Relaxed structures from a DFT study of C at the Σ11 (113)[1-10] symmetric tilt grain boundary in bcc Mo

They can include metastable forms and reference structures, such as a clean host or a free molecule. Learned potentials proposed many of the starting structures, and made any amorphous part.

A periodic cell (CMo128), relaxed in r2SCAN:
129
Lattice="12.6031 0 0 0 12.6031 0 0 0 12.6031" pbc="T T T"
Mo 0.026 0.005 0.027
Mo 3.113 0.005 0.028
C 1.569 0.005 1.57
Mo 4.727 1.602 1.57
Mo 7.871 1.577 1.57
Mo 11.016 1.603 1.57
Mo 1.572 1.947 1.571
Mo 4.732 4.743 1.57
Mo 7.871 4.73 1.57
Mo 11.011 4.744 1.57
Mo 1.57 4.806 1.57
Mo 1.569 7.807 1.57
Mo 4.731 7.869 1.57
Mo 7.871 7.883 1.57
Mo 11.01 7.87 1.57
Mo 1.567 10.666 1.569
Mo 4.726 11.01 1.57
Mo 7.871 11.036 1.57
Mo 11.015 11.011 1.57
Mo 0.026 0.005 3.112
Mo 3.113 0.005 3.113
Mo 6.284 0.006 3.144
Mo 9.458 0.005 3.142
Mo 6.303 3.155 3.148
Mo 9.438 3.156 3.147
Mo 6.303 6.307 3.15
Mo 9.439 6.307 3.15
Mo 6.303 9.458 3.148
Mo 9.438 9.458 3.148
Mo 3.179 3.202 3.18
Mo 12.563 3.2 3.179
Mo 3.156 6.306 3.157
Mo 12.586 6.306 3.156
Mo 3.179 9.413 3.179
Mo 12.563 9.413 3.179
Mo 1.57 1.603 4.727
Mo 4.724 1.579 4.724
Mo 7.871 1.578 4.72
Mo 11.019 1.58 4.723
Mo 1.569 4.744 4.732
Mo 4.733 4.735 4.733
Mo 7.871 4.729 4.723
Mo 11.009 4.735 4.733
Mo 1.57 7.87 4.731
Mo 4.733 7.879 4.733
Mo 7.871 7.885 4.723
Mo 11.009 7.879 4.733
Mo 1.569 11.011 4.727
Mo 4.723 11.034 4.724
Mo 7.871 11.036 4.72
Mo 11.018 11.035 4.723
Mo 3.143 0.004 6.286
Mo 6.293 0.005 6.295
Mo 9.448 0.005 6.294
Mo 12.599 0.006 6.283
Mo 3.147 3.156 6.305
Mo 6.297 3.154 6.298
Mo 9.444 3.155 6.298
Mo 12.595 3.156 6.304
Mo 3.15 6.307 6.304
Mo 6.297 6.307 6.298
Mo 9.445 6.306 6.297
Mo 12.594 6.307 6.303
Mo 3.147 9.458 6.304
Mo 6.297 9.459 6.298
Mo 9.444 9.459 6.297
Mo 12.594 9.458 6.303
Mo 1.57 1.577 7.872
Mo 4.72 1.577 7.871
Mo 7.871 1.577 7.871
Mo 11.022 1.578 7.871
Mo 1.569 4.73 7.872
Mo 4.722 4.728 7.871
Mo 7.871 4.725 7.872
Mo 11.02 4.729 7.872
Mo 1.57 7.883 7.871
Mo 4.722 7.884 7.871
Mo 7.871 7.888 7.871
Mo 11.02 7.885 7.872
Mo 1.57 11.036 7.871
Mo 4.72 11.035 7.872
Mo 7.871 11.037 7.872
Mo 11.022 11.036 7.872
Mo 6.294 0.005 9.449
Mo 9.449 0.005 9.448
Mo 3.148 3.155 9.44
Mo 6.298 3.155 9.446
Mo 9.445 3.154 9.445
Mo 12.596 3.155 9.438
Mo 3.149 6.306 9.44
Mo 6.297 6.307 9.445
Mo 9.445 6.306 9.445
Mo 12.592 6.306 9.439
Mo 3.147 9.457 9.439
Mo 6.298 9.459 9.445
Mo 9.445 9.459 9.445
Mo 12.595 9.458 9.438
Mo 3.143 0.005 9.46
Mo 12.6 0.006 9.457
Mo 1.57 1.602 11.016
Mo 4.724 1.578 11.02
Mo 7.871 1.577 11.023
Mo 11.019 1.579 11.019
Mo 1.569 4.743 11.011
Mo 4.733 4.734 11.01
Mo 7.871 4.728 11.02
Mo 11.009 4.734 11.01
Mo 1.57 7.869 11.011
Mo 4.733 7.878 11.009
Mo 7.871 7.885 11.021
Mo 11.009 7.878 11.01
Mo 1.569 11.01 11.016
Mo 4.723 11.033 11.02
Mo 7.871 11.035 11.023
Mo 11.018 11.034 11.019
Mo 6.284 0.005 12.601
Mo 9.458 0.004 12.599
Mo 3.179 3.2 12.564
Mo 6.304 3.155 12.595
Mo 9.439 3.155 12.595
Mo 12.563 3.2 12.564
Mo 3.156 6.307 12.587
Mo 6.303 6.306 12.593
Mo 9.439 6.306 12.593
Mo 12.586 6.307 12.586
Mo 3.179 9.414 12.564
Mo 12.563 9.411 12.563
Mo 6.304 9.457 12.596
Mo 9.438 9.458 12.595

A periodic cell (CMo168), relaxed in r2SCAN with the first 24 atoms held:
169
Lattice="6.6838 7.3892 0 -6.6838 7.3892 0 0 0 27.1508" pbc="T T T"
Mo -1.114 4.393 0.204
Mo 3.342 4.393 0.204
Mo -5.57 7.175 0.159
Mo -1.114 7.175 0.159
Mo 3.342 7.175 0.159
Mo 1.114 11.782 0.204
Mo -1.114 1.754 0.411
Mo -3.342 9.143 0.411
Mo 1.114 9.143 0.411
Mo -3.342 6.43 1.465
Mo 1.114 6.43 1.465
Mo 5.57 6.43 1.465
Mo -3.342 3.718 1.669
Mo 1.114 3.717 1.669
Mo -1.114 11.107 1.669
Mo -5.57 8.432 25.178
Mo -1.114 8.432 25.178
Mo 3.342 8.432 25.178
Mo 1.114 3.627 25.896
Mo -1.114 11.016 25.896
Mo 3.342 11.016 25.896
Mo -3.342 6.364 26.037
Mo 1.114 6.364 26.037
Mo 5.57 6.364 26.037
Mo -5.57 8.518 2.285
Mo -1.114 8.518 2.285
Mo 3.341 8.518 2.285
Mo -1.115 5.718 2.752
Mo 3.34 5.717 2.752
Mo 1.113 13.107 2.751
Mo -1.115 3.075 3.085
Mo -3.343 10.464 3.085
Mo 1.112 10.464 3.085
Mo -3.342 7.792 3.658
Mo 1.114 7.792 3.658
Mo 5.569 7.792 3.658
Mo -3.343 5.045 4.144
Mo 1.113 5.046 4.146
Mo -1.115 12.435 4.145
Mo 1.114 2.407 4.571
Mo -1.113 9.796 4.572
Mo 3.342 9.796 4.572
Mo -5.57 7.089 5.071
Mo -1.114 7.089 5.072
Mo 3.342 7.09 5.072
Mo -1.114 4.403 5.549
Mo 3.342 4.403 5.549
Mo 1.114 11.794 5.546
Mo -1.114 1.736 5.995
Mo -3.342 9.125 5.995
Mo 1.114 9.126 5.997
Mo -3.34 6.429 6.484
Mo 1.115 6.428 6.483
Mo 5.57 6.43 6.484
Mo -3.341 3.736 6.966
Mo 1.115 3.735 6.968
Mo -1.114 11.126 6.966
Mo -5.569 8.44 7.442
Mo -1.111 8.439 7.446
Mo 3.34 8.439 7.445
Mo -1.11 5.738 7.929
Mo 3.34 5.738 7.929
Mo 1.115 13.13 7.928
Mo -1.113 3.069 8.387
Mo -3.339 10.458 8.387
Mo 1.116 10.464 8.382
Mo -3.337 7.782 8.841
Mo 1.115 7.781 8.848
Mo 5.567 7.782 8.842
Mo -3.34 5.065 9.354
Mo 1.115 5.053 9.359
Mo -1.113 12.454 9.354
Mo 1.116 2.423 9.797
Mo -1.111 9.827 9.799
Mo 3.343 9.827 9.799
Mo -5.569 7.078 10.248
Mo -1.106 7.072 10.252
Mo 3.337 7.072 10.252
Mo -1.112 4.399 10.87
Mo 3.346 4.399 10.871
Mo 1.117 11.806 10.876
Mo -1.104 1.752 11.188
Mo -3.346 9.141 11.188
Mo 1.117 9.163 11.178
Mo -3.336 6.342 11.589
Mo 5.568 6.341 11.589
Mo 1.116 6.361 11.609
Mo -3.338 3.76 12.299
Mo 1.116 3.761 12.313
Mo -1.113 11.149 12.3
Mo -5.568 8.386 12.468
Mo -1.111 8.415 12.457
Mo 3.344 8.416 12.458
Mo -3.318 7.566 13.75
Mo 5.551 7.568 13.75
Mo -1.154 2.912 13.759
C 1.116 5.495 13.757
Mo -1.005 5.577 13.771
Mo 3.237 5.575 13.772
Mo 1.117 7.709 13.754
Mo -3.298 10.3 13.758
Mo 1.116 10.436 13.764
Mo 1.115 13.02 13.856
Mo -5.566 8.367 15.036
Mo -1.114 8.383 15.055
Mo 3.349 8.382 15.055
Mo -3.332 3.719 15.225
Mo 1.115 3.736 15.2
Mo -1.119 11.109 15.226
Mo -3.336 6.302 15.909
Mo 1.115 6.328 15.903
Mo 5.567 6.302 15.908
Mo -1.102 1.709 16.327
Mo -3.349 9.098 16.326
Mo 1.116 9.121 16.336
Mo -1.112 4.355 16.648
Mo 3.344 4.355 16.647
Mo 1.116 11.754 16.65
Mo -5.569 7.024 17.247
Mo -1.108 7.022 17.254
Mo 3.34 7.022 17.254
Mo 1.117 2.371 17.716
Mo -1.113 9.771 17.72
Mo 3.346 9.771 17.72
Mo -3.341 5.01 18.157
Mo 1.115 5 18.154
Mo -1.113 12.4 18.157
Mo -3.34 7.722 18.669
Mo 1.115 7.723 18.666
Mo 5.57 7.722 18.669
Mo -1.113 3.008 19.131
Mo -3.34 10.397 19.131
Mo 1.115 10.404 19.136
Mo -1.111 5.673 19.58
Mo 3.34 5.673 19.58
Mo 1.115 13.064 19.579
Mo -5.569 8.37 20.066
Mo -1.112 8.37 20.065
Mo 3.341 8.37 20.065
Mo 1.115 3.668 20.549
Mo -1.114 11.058 20.551
Mo 3.344 11.059 20.551
Mo -3.341 6.354 21.028
Mo 1.114 6.352 21.03
Mo 5.57 6.354 21.029
Mo -1.113 1.664 21.521
Mo -3.341 9.053 21.52
Mo 1.115 9.054 21.52
Mo -1.114 4.327 21.968
Mo 3.342 4.326 21.968
Mo 1.114 11.718 21.971
Mo -5.57 7 22.429
Mo -1.114 7 22.428
Mo 3.342 7 22.428
Mo 1.114 2.329 22.939
Mo -1.113 9.718 22.94
Mo 3.342 9.718 22.94
Mo -3.343 4.951 23.387
Mo 1.113 4.952 23.385
Mo -1.115 12.34 23.387
Mo -3.342 7.707 23.834
Mo 1.114 7.708 23.834
Mo 5.569 7.708 23.834
Mo -1.115 2.985 24.474
Mo -3.342 10.375 24.474
Mo 1.113 10.374 24.474
Mo -1.113 5.629 24.767
Mo 3.342 5.628 24.767
Mo 1.115 13.019 24.768

A periodic cell (CMo168), relaxed in r2SCAN with the first 24 atoms held:
169
Lattice="6.6838 7.3892 0 -6.6838 7.3892 0 0 0 27.1508" pbc="T T T"
Mo -1.114 4.393 0.204
Mo 3.342 4.393 0.204
Mo -5.57 7.175 0.159
Mo -1.114 7.175 0.159
Mo 3.342 7.175 0.159
Mo 1.114 11.782 0.204
Mo -1.114 1.754 0.411
Mo -3.342 9.143 0.411
Mo 1.114 9.143 0.411
Mo -3.342 6.43 1.465
Mo 1.114 6.43 1.465
Mo 5.57 6.43 1.465
Mo -3.342 3.718 1.669
Mo 1.114 3.717 1.669
Mo -1.114 11.107 1.669
Mo -5.57 8.432 25.178
Mo -1.114 8.432 25.178
Mo 3.342 8.432 25.178
Mo 1.114 3.627 25.896
Mo -1.114 11.016 25.896
Mo 3.342 11.016 25.896
Mo -3.342 6.364 26.037
Mo 1.114 6.364 26.037
Mo 5.57 6.364 26.037
Mo -5.57 8.516 2.285
Mo -1.114 8.516 2.284
Mo 3.342 8.515 2.285
Mo 3.341 5.716 2.75
Mo 1.114 13.105 2.75
Mo -1.115 5.716 2.75
Mo -1.115 3.072 3.082
Mo -3.343 10.461 3.084
Mo 1.113 10.461 3.084
Mo -3.342 7.788 3.657
Mo 1.114 7.788 3.657
Mo 5.57 7.788 3.657
Mo -3.342 5.042 4.144
Mo 1.113 5.042 4.144
Mo -1.115 12.431 4.144
Mo 1.115 2.403 4.569
Mo -1.113 9.79 4.571
Mo 3.342 9.792 4.568
Mo -5.569 7.084 5.07
Mo -1.113 7.085 5.07
Mo 3.342 7.084 5.07
Mo -1.114 4.398 5.545
Mo 3.343 4.397 5.544
Mo 1.114 11.787 5.544
Mo -1.113 1.73 5.991
Mo -3.341 9.118 5.995
Mo 1.114 9.118 5.995
Mo -3.339 6.421 6.481
Mo 1.115 6.421 6.481
Mo 5.571 6.42 6.48
Mo -3.341 3.728 6.964
Mo 1.116 3.728 6.964
Mo -1.113 11.117 6.963
Mo -5.566 8.432 7.438
Mo -1.113 8.429 7.445
Mo 3.341 8.432 7.439
Mo -1.112 5.732 7.924
Mo 3.343 5.73 7.926
Mo 1.116 13.119 7.925
Mo -1.111 3.062 8.381
Mo -3.336 10.452 8.379
Mo 1.114 10.452 8.379
Mo -3.335 7.768 8.845
Mo 1.112 7.768 8.846
Mo 5.572 7.771 8.836
Mo -3.342 5.053 9.351
Mo 1.118 5.052 9.351
Mo -1.112 12.443 9.353
Mo 1.12 2.417 9.789
Mo -1.111 9.811 9.796
Mo 3.341 9.807 9.788
Mo -5.565 7.064 10.244
Mo 3.342 7.063 10.245
Mo -1.111 7.044 10.267
Mo -1.111 4.37 10.831
Mo 3.349 4.395 10.87
Mo 1.115 11.784 10.871
Mo -1.111 1.736 11.174
Mo -3.333 9.135 11.169
Mo 1.112 9.135 11.169
Mo -3.345 6.326 11.614
Mo 1.124 6.325 11.615
Mo 5.573 6.333 11.587
Mo -3.345 3.734 12.272
Mo 1.124 3.733 12.272
Mo -1.111 11.146 12.303
Mo -5.57 8.398 12.456
Mo -1.11 8.421 12.462
Mo 3.35 8.399 12.455
Mo -1.111 5.632 13.541
Mo -1.111 2.961 13.727
Mo -3.388 7.649 13.725
Mo 1.17 7.648 13.724
Mo 5.574 7.562 13.738
Mo 3.31 5.634 13.85
Mo -3.331 10.392 13.753
Mo 1.109 10.393 13.754
Mo 1.149 13.023 13.849
Mo -1.109 8.336 15.042
Mo -5.569 8.377 15.047
Mo 3.351 8.379 15.048
Mo 1.138 3.682 15.193
Mo -1.111 11.119 15.22
Mo 3.324 11.071 15.193
C -1.112 6.23 15.505
Mo -3.287 6.301 15.857
Mo 1.063 6.299 15.855
Mo 5.573 6.287 15.889
Mo -1.111 1.687 16.315
Mo -3.343 9.117 16.332
Mo 1.121 9.117 16.331
Mo -1.111 4.375 16.586
Mo 3.328 4.365 16.637
Mo 1.134 11.755 16.637
Mo -5.563 7.02 17.238
Mo 3.34 7.019 17.238
Mo -1.112 7.125 17.42
Mo 1.099 2.395 17.712
Mo -1.11 9.801 17.714
Mo 3.362 9.784 17.712
Mo -3.337 5.019 18.155
Mo 1.111 5.02 18.156
Mo -1.113 12.415 18.156
Mo -3.363 7.736 18.671
Mo 1.138 7.735 18.67
Mo 5.571 7.721 18.655
Mo -1.112 3.015 19.124
Mo -3.346 10.413 19.13
Mo 1.122 10.413 19.13
Mo -1.113 5.669 19.598
Mo 3.345 5.679 19.574
Mo 1.114 13.069 19.575
Mo -5.575 8.379 20.064
Mo -1.112 8.406 20.11
Mo 3.349 8.379 20.064
Mo 1.116 3.673 20.55
Mo -1.113 11.066 20.55
Mo 3.343 11.062 20.55
Mo -3.342 6.362 21.033
Mo 1.115 6.362 21.033
Mo 5.57 6.36 21.028
Mo -1.113 1.666 21.512
Mo -3.343 9.06 21.52
Mo 1.117 9.061 21.52
Mo -1.115 4.328 21.976
Mo 3.34 4.334 21.969
Mo 1.117 11.723 21.969
Mo -5.57 7.006 22.426
Mo -1.113 7.004 22.432
Mo 3.344 7.007 22.426
Mo 1.114 2.333 22.942
Mo 3.343 9.721 22.942
Mo -1.113 9.73 22.952
Mo -3.343 4.956 23.385
Mo 1.114 4.957 23.384
Mo -1.115 12.347 23.384
Mo -3.342 7.712 23.836
Mo 1.114 7.712 23.837
Mo 5.57 7.71 23.835
Mo -1.114 2.988 24.464
Mo -3.344 10.378 24.472
Mo 1.115 10.378 24.472
Mo -1.113 5.631 24.77
Mo 3.342 5.631 24.767
Mo 1.115 13.021 24.767

A periodic cell (CMo168), relaxed in r2SCAN with the first 24 atoms held:
169
Lattice="6.6838 7.3892 0 -6.6838 7.3892 0 0 0 27.1508" pbc="T T T"
Mo -1.114 4.393 0.204
Mo 3.342 4.393 0.204
Mo -5.57 7.175 0.159
Mo -1.114 7.175 0.159
Mo 3.342 7.175 0.159
Mo 1.114 11.782 0.204
Mo -1.114 1.754 0.411
Mo -3.342 9.143 0.411
Mo 1.114 9.143 0.411
Mo -3.342 6.43 1.465
Mo 1.114 6.43 1.465
Mo 5.57 6.43 1.465
Mo -3.342 3.718 1.669
Mo 1.114 3.717 1.669
Mo -1.114 11.107 1.669
Mo -5.57 8.432 25.178
Mo -1.114 8.432 25.178
Mo 3.342 8.432 25.178
Mo 1.114 3.627 25.896
Mo -1.114 11.016 25.896
Mo 3.342 11.016 25.896
Mo -3.342 6.364 26.037
Mo 1.114 6.364 26.037
Mo 5.57 6.364 26.037
Mo -5.57 8.522 2.285
Mo -1.114 8.523 2.282
Mo 3.343 8.522 2.285
Mo -1.115 5.723 2.748
Mo 3.341 5.723 2.752
Mo 1.113 13.112 2.752
Mo -1.115 3.081 3.094
Mo -3.344 10.471 3.088
Mo 1.114 10.471 3.088
Mo -3.342 7.8 3.655
Mo 1.114 7.8 3.655
Mo 5.57 7.798 3.657
Mo -3.343 5.055 4.147
Mo 1.113 5.055 4.147
Mo -1.115 12.445 4.148
Mo 1.114 2.415 4.57
Mo -1.113 9.811 4.562
Mo 3.342 9.804 4.569
Mo -5.571 7.1 5.074
Mo -1.114 7.099 5.069
Mo 3.343 7.1 5.074
Mo -1.115 4.41 5.541
Mo 3.34 4.415 5.55
Mo 1.116 11.804 5.55
Mo -1.114 1.743 6.003
Mo -3.344 9.137 5.996
Mo 1.116 9.138 5.997
Mo -3.341 6.444 6.481
Mo 1.115 6.444 6.481
Mo 5.571 6.442 6.484
Mo -3.342 3.747 6.968
Mo 1.115 3.747 6.968
Mo -1.114 11.139 6.968
Mo -5.575 8.455 7.445
Mo -1.114 8.48 7.405
Mo 3.347 8.455 7.445
Mo -1.113 5.742 7.912
Mo 3.343 5.752 7.934
Mo 1.114 13.142 7.933
Mo -1.112 3.084 8.394
Mo -3.346 10.481 8.39
Mo 1.121 10.481 8.389
Mo -3.361 7.803 8.843
Mo 1.134 7.804 8.844
Mo 5.571 7.79 8.854
Mo -3.337 5.081 9.357
Mo 1.111 5.082 9.357
Mo -1.113 12.476 9.354
Mo 1.101 2.458 9.807
Mo 3.359 9.846 9.807
Mo -1.112 9.865 9.811
Mo -1.113 7.18 10.098
Mo -5.563 7.081 10.258
Mo 3.338 7.08 10.258
Mo -1.111 4.424 10.932
Mo 3.329 4.423 10.892
Mo 1.132 11.812 10.892
Mo -1.112 1.738 11.199
Mo -3.341 9.167 11.183
Mo 1.119 9.167 11.183
Mo -3.292 6.344 11.647
Mo 1.067 6.343 11.649
Mo 5.572 6.335 11.602
C -1.113 6.275 12.012
Mo -3.366 3.721 12.331
Mo 1.142 3.721 12.332
Mo -1.112 11.17 12.309
Mo -5.57 8.41 12.458
Mo -1.111 8.38 12.479
Mo 3.348 8.412 12.458
Mo -1.112 2.962 13.788
Mo 3.308 5.631 13.842
Mo -3.392 7.648 13.777
Mo 1.174 7.648 13.778
Mo 5.575 7.565 13.756
Mo -3.332 10.392 13.774
Mo 1.109 10.392 13.773
Mo 1.148 13.02 13.835
Mo -1.111 5.634 13.967
Mo -5.572 8.37 15.051
Mo -1.109 8.379 15.055
Mo 3.354 8.37 15.051
Mo -3.337 3.694 15.249
Mo 1.115 3.694 15.25
Mo -1.111 11.095 15.226
Mo -3.341 6.28 15.882
Mo 1.119 6.279 15.882
Mo 5.573 6.284 15.9
Mo -1.111 1.684 16.341
Mo -3.337 9.085 16.345
Mo 1.116 9.085 16.345
Mo -1.111 4.318 16.687
Mo 3.347 4.337 16.657
Mo 1.116 11.727 16.657
Mo -1.111 6.987 17.242
Mo 3.342 7.001 17.25
Mo -5.565 7.002 17.25
Mo 1.118 2.355 17.73
Mo -1.11 9.746 17.725
Mo 3.345 9.744 17.731
Mo -3.342 4.991 18.161
Mo 1.117 4.991 18.162
Mo -1.113 12.382 18.157
Mo -3.338 7.7 18.665
Mo 1.114 7.7 18.665
Mo 5.572 7.701 18.671
Mo -1.112 2.993 19.137
Mo -3.337 10.384 19.139
Mo 1.114 10.384 19.139
Mo -1.113 5.659 19.585
Mo 3.344 5.657 19.582
Mo 1.115 13.046 19.581
Mo -5.567 8.355 20.07
Mo -1.113 8.354 20.066
Mo 3.342 8.355 20.069
Mo 1.116 3.655 20.553
Mo -1.112 11.043 20.553
Mo 3.342 11.044 20.554
Mo -3.34 6.339 21.032
Mo 1.114 6.34 21.032
Mo 5.571 6.339 21.032
Mo -1.112 1.652 21.523
Mo -3.34 9.041 21.519
Mo 1.115 9.041 21.52
Mo -1.113 4.316 21.973
Mo 3.343 4.317 21.974
Mo 1.114 11.706 21.973
Mo -5.569 6.99 22.43
Mo -1.113 6.991 22.431
Mo 3.343 6.991 22.43
Mo 1.115 2.321 22.942
Mo -1.113 9.709 22.94
Mo 3.343 9.71 22.941
Mo -3.342 4.945 23.387
Mo 1.114 4.945 23.387
Mo -1.115 12.334 23.387
Mo -3.342 7.701 23.834
Mo 1.114 7.702 23.835
Mo 5.57 7.701 23.834
Mo -1.114 2.981 24.476
Mo -3.342 10.369 24.474
Mo 1.114 10.37 24.474
Mo -1.113 5.626 24.768
Mo 3.343 5.625 24.768
Mo 1.115 13.015 24.769

A periodic cell (CMo168), relaxed in r2SCAN with the first 24 atoms held:
169
Lattice="6.6838 7.3892 0 -6.6838 7.3892 0 0 0 27.1508" pbc="T T T"
Mo -1.114 4.393 0.204
Mo 3.342 4.393 0.204
Mo -5.57 7.175 0.159
Mo -1.114 7.175 0.159
Mo 3.342 7.175 0.159
Mo 1.114 11.782 0.204
Mo -1.114 1.754 0.411
Mo -3.342 9.143 0.411
Mo 1.114 9.143 0.411
Mo -3.342 6.43 1.465
Mo 1.114 6.43 1.465
Mo 5.57 6.43 1.465
Mo -3.342 3.718 1.669
Mo 1.114 3.717 1.669
Mo -1.114 11.107 1.669
Mo -5.57 8.432 25.178
Mo -1.114 8.432 25.178
Mo 3.342 8.432 25.178
Mo 1.114 3.627 25.896
Mo -1.114 11.016 25.896
Mo 3.342 11.016 25.896
Mo -3.342 6.364 26.037
Mo 1.114 6.364 26.037
Mo 5.57 6.364 26.037
Mo -5.572 8.525 2.284
Mo -1.117 8.525 2.283
Mo 3.339 8.525 2.284
Mo -1.117 5.728 2.752
Mo 3.338 5.727 2.752
Mo 1.112 13.118 2.752
Mo -1.118 3.086 3.089
Mo -3.346 10.476 3.088
Mo 1.109 10.476 3.087
Mo -3.346 7.808 3.657
Mo 1.11 7.807 3.656
Mo 5.565 7.807 3.656
Mo -3.347 5.065 4.148
Mo 1.108 5.064 4.15
Mo -1.12 12.453 4.146
Mo 1.11 2.427 4.573
Mo -1.119 9.815 4.573
Mo 3.337 9.816 4.571
Mo -5.576 7.113 5.074
Mo -1.12 7.113 5.075
Mo 3.337 7.112 5.075
Mo 1.107 11.818 5.548
Mo -1.12 4.431 5.551
Mo 3.335 4.428 5.552
Mo -1.121 1.766 5.999
Mo -3.351 9.153 5.998
Mo 1.107 9.152 5.996
Mo -3.349 6.461 6.487
Mo 1.107 6.459 6.488
Mo 5.563 6.46 6.484
Mo -3.349 3.771 6.97
Mo 1.106 3.77 6.975
Mo -1.123 11.158 6.964
Mo -5.578 8.478 7.445
Mo -1.124 8.475 7.446
Mo 3.334 8.477 7.44
Mo -1.124 5.779 7.941
Mo 3.332 5.776 7.931
Mo 1.105 13.169 7.928
Mo -1.121 3.112 8.393
Mo -3.353 10.5 8.394
Mo 1.106 10.5 8.381
Mo -3.352 7.831 8.85
Mo 1.1 7.828 8.848
Mo 5.562 7.829 8.845
Mo -3.356 5.112 9.355
Mo 1.101 5.109 9.366
Mo -1.123 12.494 9.351
Mo 1.104 2.491 9.816
Mo -1.129 9.874 9.796
Mo 3.334 9.87 9.802
Mo 3.336 7.126 10.241
Mo -5.584 7.131 10.253
Mo -1.134 7.123 10.27
Mo -1.128 4.452 10.875
Mo 3.326 4.458 10.899
Mo 1.097 11.841 10.87
Mo -1.117 1.816 11.21
Mo -3.362 9.205 11.199
Mo 1.108 9.202 11.172
Mo -3.403 6.406 11.593
Mo 1.126 6.418 11.592
Mo 5.562 6.383 11.579
Mo -3.361 3.799 12.294
Mo -1.113 11.218 12.309
Mo 1.111 3.857 12.374
Mo -5.596 8.486 12.477
Mo -1.119 8.524 12.465
Mo 3.347 8.453 12.46
Mo -1.203 5.833 13.367
Mo 5.568 7.562 13.726
Mo 1.127 7.683 13.729
Mo -1.148 2.969 13.805
Mo -3.36 7.638 13.755
Mo -3.294 10.402 13.785
Mo 1.118 10.408 13.758
Mo 1.126 13.031 13.934
Mo 3.369 5.652 14.006
C -0.045 4.699 14.526
Mo -5.561 8.27 15.047
Mo 3.348 8.336 15.046
Mo -1.1 8.333 15.06
Mo -1.086 11.048 15.249
Mo 3.325 11.057 15.216
Mo 1.308 3.467 15.348
Mo 1.059 6.187 15.774
Mo 5.581 6.248 15.882
Mo -3.32 6.258 15.891
Mo -1.096 1.629 16.335
Mo 1.132 9.053 16.338
Mo -3.277 9.004 16.363
Mo -1.108 4.313 16.581
Mo 3.39 4.296 16.702
Mo 1.13 11.691 16.662
Mo 3.339 6.961 17.225
Mo -5.546 6.957 17.257
Mo -1.089 6.975 17.267
Mo -1.085 9.712 17.745
Mo 3.366 9.725 17.717
Mo 1.127 2.294 17.76
Mo 1.133 4.952 18.145
Mo -3.328 4.966 18.156
Mo -1.095 12.359 18.164
Mo 1.136 7.659 18.64
Mo -3.323 7.664 18.685
Mo 5.571 7.666 18.668
Mo -1.103 2.966 19.124
Mo -3.323 10.352 19.145
Mo 1.133 10.355 19.135
Mo -1.096 5.624 19.572
Mo 3.351 5.631 19.582
Mo 1.124 13.018 19.589
Mo -5.561 8.327 20.077
Mo -1.096 8.328 20.074
Mo 3.354 8.328 20.059
Mo 1.124 3.633 20.555
Mo -1.101 11.021 20.558
Mo 3.353 11.022 20.55
Mo -3.329 6.314 21.034
Mo 1.125 6.316 21.026
Mo 5.577 6.318 21.033
Mo -1.106 1.632 21.516
Mo -3.331 9.021 21.524
Mo 1.125 9.017 21.51
Mo -1.105 4.297 21.97
Mo 3.348 4.299 21.974
Mo 1.124 11.686 21.976
Mo -5.563 6.974 22.433
Mo -1.106 6.971 22.428
Mo 3.348 6.976 22.429
Mo 1.119 2.308 22.941
Mo -1.106 9.697 22.942
Mo 3.349 9.695 22.935
Mo -3.337 4.931 23.387
Mo 1.118 4.934 23.386
Mo -1.11 12.322 23.389
Mo -3.336 7.691 23.832
Mo 1.118 7.691 23.831
Mo 5.574 7.693 23.834
Mo -1.112 2.973 24.471
Mo -3.341 10.362 24.475
Mo 1.116 10.361 24.472
Mo -1.11 5.618 24.768
Mo 3.344 5.62 24.768
Mo 1.118 13.008 24.77
